Relaxed point defects in AgTaTeO6 (P312)

Each is one defect in a periodic cell, named by the atoms that it adds and removes. Nearby atoms may have rearranged, and its site needn't be the most stable one. Unless it was free, the lattice is the bulk crystal's, which may come from another functional.

Ta in place of one Te atom (Ag8O48Ta9Te7, charge -1), loosely relaxed in r2SCAN:
72
Lattice="0 0 -10.2044 -5.2913 -9.1648 0 -10.5826 0 0" pbc="T T T"
Ag -10.586 -9.142 -10.156
Ag -2.671 -4.6 -10.154
Ag -10.559 -0.013 -10.157
Ag -7.936 -4.582 -10.136
O -11.606 -7.347 -8.794
O -3.71 -6.389 -8.792
O -8.486 -0.027 -8.796
O -8.55 -9.126 -8.732
O -6.323 -7.477 -8.711
O -8.885 -6.352 -8.718
O -11.248 -4.538 -8.708
O -5.932 -4.525 -8.717
O -8.991 -2.884 -8.717
O -3.697 -2.847 -8.732
O -11.563 -1.786 -8.734
O -6.242 -1.748 -8.716
Ta -13.223 -7.643 -7.657
Te -7.939 -7.629 -7.654
Ta -10.621 -6.136 -7.654
Ta -5.253 -6.137 -7.654
Te -10.573 -3.064 -7.654
Te -5.302 -3.066 -7.655
Ta -7.936 -1.487 -7.66
Ta -2.645 -1.531 -7.656
O -7.326 -9.127 -6.576
O -9.55 -7.473 -6.595
O -6.989 -6.353 -6.593
O -9.937 -4.524 -6.593
O -4.628 -4.542 -6.596
O -6.881 -2.882 -6.593
O -12.173 -2.844 -6.574
O -4.311 -1.788 -6.578
O -9.632 -1.741 -6.602
O -4.261 -7.347 -6.519
O -12.161 -6.388 -6.518
O -7.38 -0.028 -6.52
Ag -5.291 -9.143 -5.155
Ag -13.214 -4.595 -5.153
Ag -7.938 -4.586 -5.175
Ag -5.313 -0.015 -5.156
O -13.858 -9.12 -3.622
O -8.561 -9.122 -3.623
O -11.63 -7.44 -3.622
O -6.341 -7.436 -3.623
O -14.2 -6.353 -3.622
O -8.912 -6.358 -3.625
O -11.209 -4.539 -3.625
O -5.913 -4.539 -3.624
O -8.989 -2.852 -3.625
O -3.695 -2.852 -3.623
O -11.558 -1.774 -3.624
O -6.265 -1.774 -3.627
Te -13.23 -7.638 -2.553
Te -7.939 -7.639 -2.552
Ta -10.584 -6.11 -2.554
Ta -5.294 -6.11 -2.553
Te -10.587 -3.055 -2.552
Te -5.293 -3.055 -2.553
Ta -7.939 -1.529 -2.556
Ta -2.647 -1.528 -2.55
O -12.603 -9.123 -1.485
O -7.315 -9.122 -1.479
O -14.827 -7.439 -1.483
O -9.534 -7.436 -1.479
O -12.259 -6.353 -1.485
O -6.964 -6.357 -1.482
O -9.962 -4.54 -1.482
O -4.669 -4.54 -1.48
O -12.18 -2.854 -1.479
O -6.889 -2.852 -1.482
O -9.611 -1.774 -1.482
O -4.319 -1.774 -1.481

Te in place of one O atom (Ag8O47Ta8Te9, charge +2), loosely relaxed in r2SCAN:
72
Lattice="0 0 -10.2044 -5.2913 -9.1648 0 -10.5826 0 0" pbc="T T T"
Ag -7.807 -4.592 -10.165
Ag -2.634 -4.462 -10.199
Ag -6.045 -9.105 -10.144
Ag -5.008 -0.09 -10.07
Te -8.755 -0.232 -9.802
O -11.441 -7.402 -8.839
O -6.251 -7.349 -8.654
O -8.792 -6.341 -8.676
O -14.09 -6.159 -8.703
O -5.735 -4.535 -8.686
O -3.484 -2.797 -8.655
O -8.346 -9.106 -8.645
O -11.153 -4.544 -8.649
O -6.117 -1.861 -8.65
O -11.441 -1.795 -8.611
O -8.84 -3.067 -8.545
Te -13.115 -7.601 -7.831
Ta -10.474 -6.121 -7.653
Te -7.827 -7.587 -7.564
Ta -5.158 -6.092 -7.561
Te -10.504 -3.098 -7.56
Te -5.061 -3.09 -7.632
Ta -7.74 -1.795 -7.451
Ta -2.504 -1.492 -7.445
O -7.289 -0.043 -6.803
O -14.708 -7.525 -6.686
O -12.153 -6.483 -6.621
O -9.515 -1.743 -6.563
O -7.185 -9.064 -6.463
O -9.437 -7.436 -6.53
O -6.857 -6.308 -6.502
O -9.928 -4.582 -6.478
O -4.478 -4.544 -6.509
O -6.681 -2.984 -6.455
O -4.208 -1.758 -6.504
O -12.067 -2.845 -6.445
Ag -10.657 -9.041 -5.152
Ag -15.819 -9.079 -5.09
Ag -13.107 -4.682 -5.11
Ag -7.996 -4.74 -5.058
O -8.656 -9.124 -3.719
O -6.482 -7.379 -3.698
O -3.765 -6.309 -3.701
O -9.064 -2.909 -3.673
O -3.783 -2.877 -3.657
O -11.573 -1.791 -3.656
O -13.903 -9.084 -3.6
O -9.109 -6.369 -3.621
O -11.292 -4.575 -3.556
O -6.046 -4.448 -3.632
O -6.299 -1.681 -3.637
O -11.753 -7.455 -3.54
Ta -8.033 -1.591 -2.75
Ta -2.714 -1.545 -2.721
Te -8.066 -7.632 -2.632
Te -13.398 -7.528 -2.584
Ta -5.463 -6.038 -2.61
Te -10.677 -3.087 -2.522
Te -5.358 -3.007 -2.529
Ta -10.692 -6.126 -2.396
O -7.458 -9.126 -1.592
O -9.623 -7.478 -1.465
O -4.4 -7.357 -1.543
O -7.104 -6.354 -1.533
O -4.796 -4.519 -1.487
O -6.981 -2.771 -1.515
O -1.676 -2.793 -1.488
O -9.619 -1.828 -1.52
O -4.351 -1.738 -1.514
O -12.42 -6.352 -1.423
O -10.046 -4.545 -1.411
O -12.926 -9.14 -1.276

Te in place of one O atom (Ag8O47Ta8Te9, charge -2), loosely relaxed in r2SCAN:
72
Lattice="0 0 -10.2044 -5.2913 -9.1648 0 -10.5826 0 0" pbc="T T T"
Ag -7.852 -4.505 -10.203
Ag -5.856 -9.069 -10.044
Te -8.587 -0.303 -9.818
O -11.555 -7.316 -8.831
O -3.752 -6.15 -8.667
O -5.974 -4.525 -8.651
O -3.729 -2.777 -8.69
O -8.585 -9.048 -8.644
O -6.413 -7.345 -8.604
O -8.919 -6.262 -8.609
O -11.381 -4.546 -8.637
O -6.335 -1.828 -8.602
O -1.106 -1.829 -8.637
O -9.073 -3.072 -8.493
Te -13.322 -7.636 -7.725
Ta -10.656 -6.134 -7.658
Te -5.295 -3.066 -7.626
Te -7.992 -7.56 -7.538
Ta -5.305 -6.067 -7.495
Te -10.736 -3.101 -7.548
Ta -2.73 -1.464 -7.53
Ta -8.01 -1.728 -7.365
O -12.332 -6.483 -6.581
O -7.463 -0.099 -6.57
O -7.357 -9.068 -6.491
O -9.61 -7.439 -6.515
O -4.324 -7.397 -6.501
O -7.051 -6.288 -6.455
O -4.639 -4.483 -6.508
O -6.889 -2.987 -6.468
O -1.74 -2.835 -6.472
O -9.805 -1.74 -6.527
O -4.387 -1.737 -6.515
O -10.177 -4.562 -6.445
Ag -13.055 -4.654 -5.067
Ag -10.615 -9.089 -5.041
Ag -8.055 -4.587 -4.99
Ag -0.011 -0.005 -5.024
O -13.758 -9.103 -3.825
O -11.512 -7.206 -3.833
O -14.169 -6.342 -3.797
O -8.872 -2.638 -3.767
O -6.041 -1.908 -3.787
O -5.785 -4.683 -3.719
O -1.089 -1.759 -3.693
O -8.621 -9.091 -3.589
O -6.354 -7.494 -3.64
O -3.563 -3.01 -3.643
O -8.853 -6.282 -3.543
O -11.063 -4.461 -3.522
Te -13.076 -7.606 -2.839
Ta -7.701 -1.534 -2.776
Ta -5.228 -6.227 -2.59
Te -5.183 -3.202 -2.64
Ta -2.645 -1.569 -2.586
Te -7.949 -7.64 -2.544
Ta -10.521 -6.005 -2.392
Te -10.549 -2.947 -2.438
O -12.159 -9.027 -1.951
O -14.671 -7.54 -1.715
O -6.792 -3.023 -1.674
O -12.275 -6.338 -1.593
O -4.363 -1.855 -1.556
O -7.332 -9.128 -1.487
O -6.884 -6.42 -1.471
O -4.589 -4.674 -1.516
O -9.511 -7.469 -1.447
O -1.734 -2.726 -1.352
O -9.941 -4.665 -1.213
O -8.807 -1.607 -1.201
Ag -2.69 -4.532 -0.004
Ag -5.359 -0.064 -0.023

Te in place of one O atom (Ag8O47Ta8Te9, charge -4), loosely relaxed in r2SCAN:
72
Lattice="0 0 -10.2044 -5.2913 -9.1648 0 -10.5826 0 0" pbc="T T T"
Ag -2.646 -4.499 -10.158
Ag -7.908 -4.554 -10.13
Ag -5.319 -0.051 -10.141
Ag -5.903 -9.018 -9.989
Te -8.623 -0.232 -9.744
O -6.34 -7.131 -8.757
O -3.21 -0.104 -8.811
O -11.552 -7.41 -8.711
O -5.995 -4.485 -8.665
O -3.728 -2.89 -8.696
O -11.615 -1.839 -8.653
O -9.057 -6.205 -8.637
O -3.635 -6.098 -8.649
O -11.361 -4.552 -8.609
O -6.34 -1.814 -8.614
O -9.039 -3.061 -8.486
Te -13.323 -7.599 -7.766
Te -5.274 -3.048 -7.639
Ta -2.698 -1.45 -7.58
Te -7.974 -7.528 -7.517
Ta -10.635 -6.139 -7.528
Ta -5.33 -6.049 -7.539
Te -10.722 -3.116 -7.549
Ta -8 -1.702 -7.365
O -4.348 -7.46 -6.595
O -12.429 -6.433 -6.574
O -4.412 -1.704 -6.56
O -7.468 -0.051 -6.596
O -4.629 -4.448 -6.525
O -6.877 -2.948 -6.462
O -1.713 -2.937 -6.511
O -9.771 -1.751 -6.515
O -6.878 -6.2 -6.37
O -10.106 -4.532 -6.411
O -2.076 -0.167 -6.364
O -9.727 -7.281 -6.316
Ag -5.334 -9.152 -5.102
Ag -10.598 -9.122 -5.099
Ag -13.139 -4.643 -5.139
Ag -8.026 -4.591 -5.036
O -13.79 -9.108 -3.816
O -11.531 -7.248 -3.827
O -14.18 -6.354 -3.792
O -8.863 -2.663 -3.799
O -6.041 -1.902 -3.768
O -5.785 -4.67 -3.709
O -1.091 -1.764 -3.703
O -8.63 -9.096 -3.584
O -6.353 -7.495 -3.638
O -3.564 -3.016 -3.624
O -8.853 -6.284 -3.548
O -11.079 -4.502 -3.549
Te -13.092 -7.624 -2.828
Ta -7.735 -1.542 -2.76
Te -7.954 -7.644 -2.552
Ta -5.236 -6.216 -2.589
Te -5.19 -3.187 -2.623
Ta -2.632 -1.572 -2.583
Te -10.532 -2.969 -2.476
Ta -10.535 -6.022 -2.417
O -12.183 -9.04 -1.931
O -14.686 -7.528 -1.704
O -6.804 -3.023 -1.66
O -12.284 -6.35 -1.594
O -7.309 -9.123 -1.507
O -9.516 -7.486 -1.461
O -6.902 -6.406 -1.489
O -4.592 -4.67 -1.512
O -4.357 -1.847 -1.547
O -1.717 -2.714 -1.352
O -8.892 -1.645 -1.278
O -9.942 -4.69 -1.238

Te in place of one O atom (Ag8O47Ta8Te9, charge -1, atomic moments summing to 0.7 μB), loosely relaxed in r2SCAN:
72
Lattice="0 0 -10.2044 -5.2913 -9.1648 0 -10.5826 0 0" pbc="T T T"
Ag -5.953 -9.115 -10.05
Te -8.685 -0.379 -9.86
O -11.533 -7.374 -8.889
O -8.511 -9.066 -8.655
O -8.869 -6.285 -8.688
O -3.728 -6.155 -8.686
O -11.335 -4.523 -8.691
O -3.683 -2.747 -8.679
O -6.347 -7.371 -8.603
O -5.939 -4.498 -8.649
O -6.296 -1.804 -8.583
O -1.042 -1.788 -8.617
O -9.026 -3.02 -8.531
Ta -10.622 -6.141 -7.784
Te -13.294 -7.623 -7.71
Te -7.954 -7.556 -7.562
Te -10.681 -3.104 -7.564
Te -5.244 -3.053 -7.621
Ta -5.268 -6.05 -7.51
Ta -2.688 -1.459 -7.477
Ta -7.942 -1.74 -7.338
O -9.586 -7.413 -6.576
O -12.262 -6.465 -6.625
O -7.443 -0.102 -6.551
O -7.334 -9.051 -6.474
O -4.279 -7.362 -6.483
O -7.026 -6.265 -6.498
O -10.109 -4.584 -6.513
O -4.588 -4.472 -6.511
O -1.69 -2.858 -6.49
O -9.746 -1.749 -6.524
O -4.358 -1.722 -6.495
O -6.843 -2.991 -6.442
Ag -10.61 -9.026 -5.084
Ag -13.042 -4.682 -5.068
Ag -5.291 -9.163 -5.02
Ag -8.1 -4.628 -5.016
O -14.19 -6.334 -3.754
O -13.782 -9.093 -3.735
O -6.368 -7.457 -3.687
O -11.562 -7.326 -3.711
O -5.863 -4.611 -3.705
O -3.626 -2.991 -3.677
O -8.866 -2.664 -3.747
O -6.089 -1.807 -3.73
O -1.09 -1.825 -3.741
O -8.613 -9.101 -3.648
O -8.9 -6.304 -3.555
O -11.09 -4.544 -3.53
Ta -7.763 -1.537 -2.759
Te -13.151 -7.586 -2.721
Ta -2.657 -1.576 -2.661
Te -7.957 -7.649 -2.588
Ta -5.279 -6.171 -2.616
Te -5.22 -3.147 -2.621
Te -10.61 -3.024 -2.453
Ta -10.542 -6.062 -2.349
O -12.375 -9.017 -1.677
O -7.307 -9.144 -1.564
O -14.762 -7.482 -1.649
O -6.814 -2.957 -1.622
O -4.352 -1.815 -1.564
O -9.509 -7.527 -1.461
O -6.918 -6.425 -1.496
O -12.315 -6.306 -1.532
O -4.634 -4.63 -1.523
O -1.764 -2.736 -1.391
O -9.972 -4.717 -1.186
O -8.926 -1.65 -1.156
Ag -7.838 -4.509 -0.014
Ag -2.729 -4.503 -0.006
Ag -5.223 -0.113 -0.009

Te in place of one Ag atom (Ag7O48Ta8Te9, charge +3), loosely relaxed in r2SCAN:
72
Lattice="0 0 -10.2044 -5.2913 -9.1648 0 -10.5826 0 0" pbc="T T T"
Ag -7.912 -4.582 -10.2
Ag -2.665 -4.567 -10.2
Ag -5.277 -0.03 -10.2
O -3.707 -6.366 -8.854
O -14.056 -9.119 -8.845
O -6.257 -7.597 -8.824
O -11.687 -7.434 -8.842
O -8.904 -6.418 -8.847
O -11.169 -4.516 -8.839
O -5.919 -4.537 -8.758
O -3.691 -2.856 -8.753
O -8.957 -2.794 -8.841
O -6.266 -1.769 -8.756
O -11.452 -1.635 -8.8
O -3.214 -0.036 -8.845
Te -7.974 -7.706 -7.768
Te -13.271 -7.575 -7.768
Ta -10.587 -6.123 -7.765
Te -10.518 -3.071 -7.754
Ta -5.31 -6.078 -7.66
Te -5.292 -3.054 -7.697
Ta -7.913 -1.55 -7.662
Ta -2.663 -1.56 -7.648
O -12.657 -9.079 -6.755
O -9.569 -7.48 -6.703
O -6.999 -6.407 -6.745
O -12.274 -6.314 -6.704
O -9.915 -4.57 -6.695
O -12.13 -2.88 -6.73
O -7.36 -9.141 -6.62
O -14.821 -7.391 -6.629
O -4.648 -4.541 -6.617
O -6.904 -2.881 -6.619
O -9.575 -1.82 -6.617
O -4.334 -1.755 -6.611
Ag -10.573 -9.092 -5.114
Ag -13.183 -4.61 -5.111
Ag -8.004 -4.633 -5.117
Ag -10.579 -0.005 -5.118
O -13.787 -9.141 -3.595
O -6.345 -7.384 -3.596
O -5.934 -4.544 -3.595
O -3.675 -2.884 -3.59
O -11.592 -1.809 -3.589
O -6.24 -1.761 -3.597
O -8.533 -9.067 -3.465
O -11.576 -7.468 -3.51
O -14.156 -6.409 -3.451
O -8.895 -6.303 -3.507
O -11.257 -4.555 -3.495
O -9.048 -2.849 -3.455
Ta -5.28 -6.08 -2.559
Ta -7.899 -1.557 -2.562
Ta -2.677 -1.532 -2.556
Te -13.169 -7.71 -2.453
Te -7.897 -7.57 -2.451
Te -5.285 -3.063 -2.508
Ta -10.575 -6.107 -2.432
Te -10.66 -3.056 -2.443
O -4.66 -4.551 -1.451
O -6.887 -2.864 -1.455
O -4.315 -1.772 -1.455
O -7.107 -9.107 -1.404
O -14.913 -7.645 -1.39
O -9.47 -7.418 -1.362
O -12.259 -6.418 -1.362
O -6.87 -6.364 -1.367
O -9.989 -4.494 -1.361
O -1.628 -2.769 -1.355
O -9.709 -1.588 -1.383
O -7.34 -0.033 -1.37
Te -15.839 -9.162 -0.033

Te in place of one Ta atom (Ag8O48Ta7Te9, charge +1), loosely relaxed in r2SCAN:
72
Lattice="0 0 -10.2044 -5.2913 -9.1648 0 -10.5826 0 0" pbc="T T T"
O -13.85 -9.114 -8.726
O -8.527 -9.114 -8.743
O -11.651 -7.416 -8.743
O -6.265 -7.443 -8.715
O -8.897 -6.358 -8.73
O -3.652 -6.291 -8.717
O -5.951 -4.604 -8.712
O -11.204 -4.542 -8.725
O -8.98 -2.856 -8.723
O -3.7 -2.862 -8.73
O -11.551 -1.772 -8.724
O -6.268 -1.808 -8.739
Te -13.221 -7.641 -7.656
Te -7.941 -7.639 -7.657
Ta -10.581 -6.103 -7.655
Te -5.29 -6.115 -7.656
Te -10.58 -3.058 -7.653
Te -5.288 -3.056 -7.654
Ta -7.941 -1.538 -7.651
Ta -2.634 -1.534 -7.657
O -12.633 -9.116 -6.569
O -7.311 -9.111 -6.582
O -9.509 -7.415 -6.567
O -4.317 -7.446 -6.598
O -12.265 -6.359 -6.583
O -6.927 -6.293 -6.597
O -4.62 -4.608 -6.597
O -9.957 -4.544 -6.582
O -12.179 -2.855 -6.584
O -6.875 -2.869 -6.579
O -9.605 -1.775 -6.582
O -4.304 -1.812 -6.566
Ag -13.208 -4.572 -5.055
Ag -7.952 -4.558 -5.052
Ag -10.588 -0.023 -5.057
Ag -5.285 -0.004 -5.076
O -13.856 -9.12 -3.624
O -8.558 -9.118 -3.627
O -11.634 -7.435 -3.629
O -6.341 -7.431 -3.628
O -14.206 -6.36 -3.631
O -8.908 -6.355 -3.63
O -11.201 -4.538 -3.631
O -5.91 -4.538 -3.629
O -3.697 -2.852 -3.625
O -8.99 -2.845 -3.628
O -11.561 -1.776 -3.627
O -6.267 -1.777 -3.628
Te -13.231 -7.637 -2.554
Te -7.938 -7.635 -2.553
Ta -10.583 -6.113 -2.558
Ta -5.292 -6.109 -2.552
Te -10.585 -3.055 -2.554
Te -5.293 -3.056 -2.551
Ta -7.936 -1.527 -2.551
Ta -2.651 -1.524 -2.551
O -12.607 -9.121 -1.479
O -7.315 -9.119 -1.478
O -14.822 -7.43 -1.474
O -9.533 -7.432 -1.48
O -12.257 -6.355 -1.483
O -6.962 -6.358 -1.476
O -9.97 -4.541 -1.48
O -4.672 -4.539 -1.474
O -6.888 -2.855 -1.477
O -12.178 -2.848 -1.478
O -9.607 -1.781 -1.477
O -4.32 -1.774 -1.478
Ag -13.21 -4.569 -0.05
Ag -7.966 -4.58 -0.053
Ag -10.569 -0.028 -0.053
Ag -5.288 -0.004 -0.031

Te in place of one Ta atom (Ag8O48Ta7Te9, charge -1), relaxed in r2SCAN:
72
Lattice="0 0 -10.2044 -5.2913 -9.1648 0 -10.5826 0 0" pbc="T T T"
Ag -10.593 -9.148 -10.2
O -13.824 -9.132 -8.761
O -8.535 -9.142 -8.759
O -11.623 -7.406 -8.755
O -8.935 -6.376 -8.751
O -3.686 -2.834 -8.754
O -6.288 -1.781 -8.769
O -6.281 -7.464 -8.717
O -3.633 -6.287 -8.713
O -5.966 -4.586 -8.718
O -11.212 -4.546 -8.724
O -8.978 -2.87 -8.732
O -11.555 -1.78 -8.739
Te -7.955 -7.651 -7.655
Te -13.211 -7.648 -7.652
Te -5.295 -6.109 -7.655
Te -10.579 -3.058 -7.654
Te -5.287 -3.035 -7.658
Ta -7.939 -1.53 -7.667
Ta -2.634 -1.535 -7.657
Ta -10.581 -6.109 -7.646
O -12.623 -9.145 -6.554
O -7.323 -9.131 -6.563
O -4.312 -7.457 -6.594
O -6.959 -6.289 -6.596
O -4.62 -4.583 -6.591
O -9.944 -4.541 -6.576
O -12.175 -2.85 -6.57
O -6.885 -2.814 -6.558
O -9.609 -1.765 -6.587
O -9.536 -7.414 -6.546
O -12.228 -6.375 -6.547
O -4.281 -1.786 -6.55
Ag -7.957 -4.558 -5.107
Ag -2.639 -4.565 -5.102
Ag -10.587 -0.029 -5.098
Ag -5.308 -0.002 -5.112
O -13.848 -9.129 -3.628
O -8.555 -9.127 -3.628
O -11.626 -7.437 -3.63
O -6.334 -7.436 -3.63
O -14.206 -6.362 -3.636
O -8.912 -6.359 -3.636
O -11.202 -4.542 -3.632
O -5.909 -4.546 -3.635
O -8.983 -2.853 -3.626
O -3.69 -2.854 -3.63
O -11.557 -1.777 -3.63
O -6.27 -1.778 -3.632
Te -13.229 -7.639 -2.552
Te -7.934 -7.636 -2.551
Ta -10.58 -6.114 -2.562
Ta -5.289 -6.112 -2.554
Te -10.582 -3.057 -2.551
Te -5.291 -3.06 -2.552
Ta -2.648 -1.527 -2.553
Ta -7.934 -1.531 -2.548
O -12.604 -9.128 -1.474
O -7.311 -9.125 -1.474
O -14.824 -7.429 -1.469
O -9.533 -7.429 -1.473
O -12.248 -6.357 -1.478
O -6.957 -6.355 -1.473
O -9.962 -4.545 -1.477
O -4.666 -4.546 -1.474
O -12.179 -2.851 -1.474
O -6.886 -2.85 -1.47
O -9.605 -1.777 -1.473
O -4.311 -1.775 -1.477
Ag -13.208 -4.566 -0.008
Ag -7.971 -4.576 -0.002
Ag -0.014 -0.013 -0.005
